Relaxed point defects in CaGeO3 (I41/a)

Each is one defect in a periodic cell, named by the atoms that it adds and removes. Nearby atoms may have rearranged, and its site needn't be the most stable one. Unless it was free, the lattice is the bulk crystal's, which may come from another functional.

Ge in place of one O atom (Ca16Ge17O47, charge -1, atomic moments summing to 0.6 μB), loosely relaxed in r2SCAN:
80
Lattice="6.2594 -6.2594 6.1809 6.2594 6.2594 6.1809 -6.2594 -6.2594 6.1809" pbc="T T T"
O -0.367 -0.853 2.099
Ca 1.582 0.007 3.069
O 1.32 -2.531 3.482
O 3.559 0.938 3.845
Ge -0.03 -2.975 4.558
O 3.722 -2.627 4.828
O 1.741 -0.379 5.472
O 0.475 -4.28 5.632
O 5.451 2.056 5.729
O -0.563 -1.759 5.755
Ge -0.101 -6.023 5.957
Ge -2.955 -4.671 6.084
Ge 2.937 -1.586 6.084
Ca 3.176 1.53 6.134
Ca -6.21 -6.258 6.194
Ca 3.258 -4.711 6.163
Ge 0.028 0.009 6.194
Ca 6.187 -0.041 6.215
O 5.432 -4.188 6.559
O -4.074 -5.78 6.834
O 4.1 -0.532 6.847
O -2.314 -3.401 7.091
O 2.281 -2.82 7.127
Ge 1.474 -6.756 7.405
O 3.789 3.495 7.503
Ca -0.004 -3.174 7.723
Ge 6.282 -3.149 7.717
Ca 6.252 3.125 7.667
O -0.975 -5.484 7.806
O 0.552 -0.586 7.913
O 6.629 0.893 8.219
O -2.787 -7.652 8.615
O 2.857 1.323 8.576
O 3.668 -5.21 8.671
O 7.314 -4.021 8.849
O 5.239 -2.288 8.851
Ge -1.586 -6.391 9.182
Ca -3.097 -3.2 9.211
Ca 3.156 -3.082 9.21
Ca 4.704 -0.056 9.171
Ge 1.606 0.164 9.193
Ge 3.14 3.101 9.226
Ge -3.099 -9.377 9.285
Ge 7.839 0.185 9.27
Ge 4.702 -6.429 9.355
O -1.05 -2.293 9.625
O 1.084 -3.88 9.675
O 4.961 2.658 9.666
Ca 1.704 -5.967 9.87
O 2.668 -1.015 9.923
O 3.46 -7.629 9.962
O 9.027 1.391 9.958
O -0.322 -7.049 10.222
O 6.712 -0.542 10.463
O 5.767 -5.699 10.639
Ca 0.036 -9.394 10.824
Ge -0.004 -3.074 10.814
Ca 6.296 -3.124 10.806
O 2.573 -9.894 10.972
O 3.901 -3.569 11.295
O 8.655 -2.882 11.258
O 4.452 0.399 11.491
O 10.494 -0.548 11.645
O 2.11 -5.766 12.005
O 0.872 -2.065 11.973
Ca 3.156 -1.569 12.338
Ca 3.113 -7.798 12.41
Ge 9.293 -1.657 12.369
Ge 3.36 -4.667 12.529
O 0.863 -8.347 12.751
O 6.85 -4.489 12.784
O 5.523 -2.062 12.815
O 4.562 -5.895 13.099
O 2.604 -3.589 13.747
Ge 6.221 -3.223 13.92
O 2.678 -7.259 14.783
O 4.951 -3.74 15.104
O 7.546 -2.848 15.069
Ca 4.713 -6.316 15.514
O 6.659 -5.448 16.457

Ge in place of one O atom (Ca16Ge17O47, charge -3, atomic moments summing to 0.6 μB), loosely relaxed in r2SCAN:
80
Lattice="6.2594 -6.2594 6.1809 6.2594 6.2594 6.1809 -6.2594 -6.2594 6.1809" pbc="T T T"
O -0.367 -0.87 2.082
Ca 1.583 -0.069 3.081
O 1.449 -2.507 3.477
O 3.593 1.018 3.768
Ge -0.049 -3.198 4.681
O 3.768 -2.531 4.852
O 1.763 -0.297 5.547
O 5.453 2.042 5.797
O -0.576 -1.732 6.004
Ge -3.014 -4.679 6.081
O 0.758 -4.373 6.086
Ge 2.997 -1.503 6.111
Ca 3.129 -4.664 6.213
Ca 3.208 1.6 6.15
Ca 6.234 6.219 6.204
Ge 0.064 -6.074 6.315
Ge 0.007 -0.039 6.277
O 5.407 -4.219 6.514
O -4.151 -5.793 6.832
O 4.186 -0.415 6.794
O 1.851 -6.596 7.121
O -2.357 -3.501 7.199
O 2.336 -2.661 7.221
Ge 6.23 -3.18 7.688
Ca 6.315 3.122 7.745
Ca -0.027 -3.071 7.794
O -0.516 -5.624 8.011
O 0.472 -0.587 8.033
O 6.805 0.911 8.118
O 2.596 1.328 8.439
O -2.723 -7.588 8.575
O 3.687 -5.225 8.721
O 5.08 -2.357 8.715
O 7.243 -4.082 8.838
O 1.303 -8.898 8.857
Ca 4.656 0.057 9.092
Ge 3.112 3.058 9.147
Ge -1.556 -6.401 9.245
Ca 9.295 -3.074 9.229
Ge 8.001 0.251 9.24
O 4.743 2.337 9.209
Ge -3.082 -9.322 9.287
Ca 3.073 -3.094 9.277
Ge 1.556 0.151 9.255
Ge 4.685 -6.51 9.354
Ca 1.611 -6.214 9.357
O 1.038 -3.976 9.694
O -1.108 -2.298 9.737
O 3.475 -7.711 9.93
O 9.201 1.471 9.927
O 2.707 -0.954 9.966
O -0.327 -7.091 10.282
O 5.76 -5.836 10.649
Ge 6.8 -1.061 10.631
Ca 6.068 -3.567 10.748
Ca 0.059 -9.401 10.846
Ge -0.011 -3.131 10.845
O 2.549 -9.912 10.947
O 3.895 -3.511 11.32
O 8.574 -2.832 11.35
O 2.19 -5.809 11.685
O 10.349 -0.445 11.685
O 4.5 0.458 11.686
O 0.887 -2.078 11.946
Ca 3.217 -1.522 12.336
Ca 3.22 -7.817 12.361
Ca 0.07 -6.291 12.362
Ge 9.14 -1.51 12.395
Ge 3.284 -4.684 12.462
O 0.907 -8.39 12.783
O 6.788 -4.473 12.799
O 5.593 -1.914 12.964
O 4.543 -5.785 13.102
O 9.886 -2.583 13.615
O 2.641 -3.558 13.695
Ge 6.245 -3.182 13.944
O 2.849 -7.163 14.598
O 5 -3.677 15.131
Ca 4.731 -6.264 15.515
O 6.639 -5.433 16.531

Ge in place of one Ca atom (Ca15Ge17O48, charge +2), relaxed in r2SCAN:
80
Lattice="6.2594 -6.2594 6.1809 6.2594 6.2594 6.1809 -6.2594 -6.2594 6.1809" pbc="T T T"
O -0.331 -0.631 1.824
Ge 3.12 -3.12 3.081
Ca 1.577 0.015 3.09
O 1.268 -2.564 3.52
O 3.625 0.991 3.73
Ge -0.022 -3.116 4.66
O 3.693 -2.616 4.825
O 1.727 -0.315 5.495
O 0.505 -4.435 5.751
O -0.529 -1.835 5.817
O 5.438 2.167 5.806
Ge -3.083 -4.732 6.044
Ge 2.941 -1.53 6.101
Ca 3.151 1.592 6.145
Ge -0.01 -6.249 6.172
Ge 6.248 -6.248 6.174
Ca 3.161 -4.655 6.194
Ca 6.25 0.01 6.171
O 5.613 -4.487 6.531
O -4.407 -5.813 6.66
O 1.816 -6.547 6.796
O 4.102 -0.444 6.825
O -2.4 -3.58 7.155
O 2.264 -2.745 7.162
O 3.742 3.645 7.556
Ge 6.32 -3.239 7.698
Ca 6.24 3.146 7.73
Ca -0.032 -3.165 7.761
O -0.461 -5.697 7.916
O 0.472 -0.453 7.971
O 6.594 0.87 8.272
O -2.795 -7.636 8.555
O 3.596 -5.229 8.554
O 2.727 1.379 8.626
O 1.304 -8.854 8.801
O 5.202 -2.373 8.755
O 7.345 -4.027 8.887
Ge -1.557 -6.435 9.181
Ge 4.692 -6.39 9.242
Ca 4.676 -0.064 9.211
Ge 3.12 -9.38 9.262
Ca 1.563 -6.174 9.311
Ca 3.12 -3.119 9.261
Ca 9.38 -3.119 9.261
Ge 1.545 0.15 9.281
Ge 7.798 0.196 9.341
O -1.104 -2.209 9.638
O 4.936 2.614 9.721
O 1.038 -3.866 9.767
O 3.512 -7.62 9.897
O 2.642 -1.01 9.969
O 9.036 1.395 9.97
O -0.355 -7.11 10.252
O 5.767 -5.786 10.551
O 6.701 -0.542 10.607
Ca 0.001 -9.387 10.793
Ca 6.273 -3.073 10.762
Ge -0.08 -3 10.824
O 2.497 -9.883 10.967
O 3.975 -3.494 11.362
O 8.642 -2.657 11.367
O 2.137 -5.794 11.697
O 4.424 0.308 11.726
O 10.651 -0.424 11.865
O 0.624 -1.749 11.991
Ca 3.077 -1.584 12.33
Ca 3.089 -7.83 12.377
Ge 6.25 -6.249 12.351
Ge 3.298 -4.709 12.423
Ge 9.323 -1.505 12.48
O 0.802 -8.406 12.717
O 6.77 -4.404 12.705
O 5.735 -1.805 12.771
O 4.513 -5.923 13.026
O 2.546 -3.624 13.7
Ge 6.261 -3.124 13.863
O 2.615 -7.23 14.791
O 4.973 -3.677 15.003
Ca 4.663 -6.252 15.429
O 6.57 -5.609 16.701
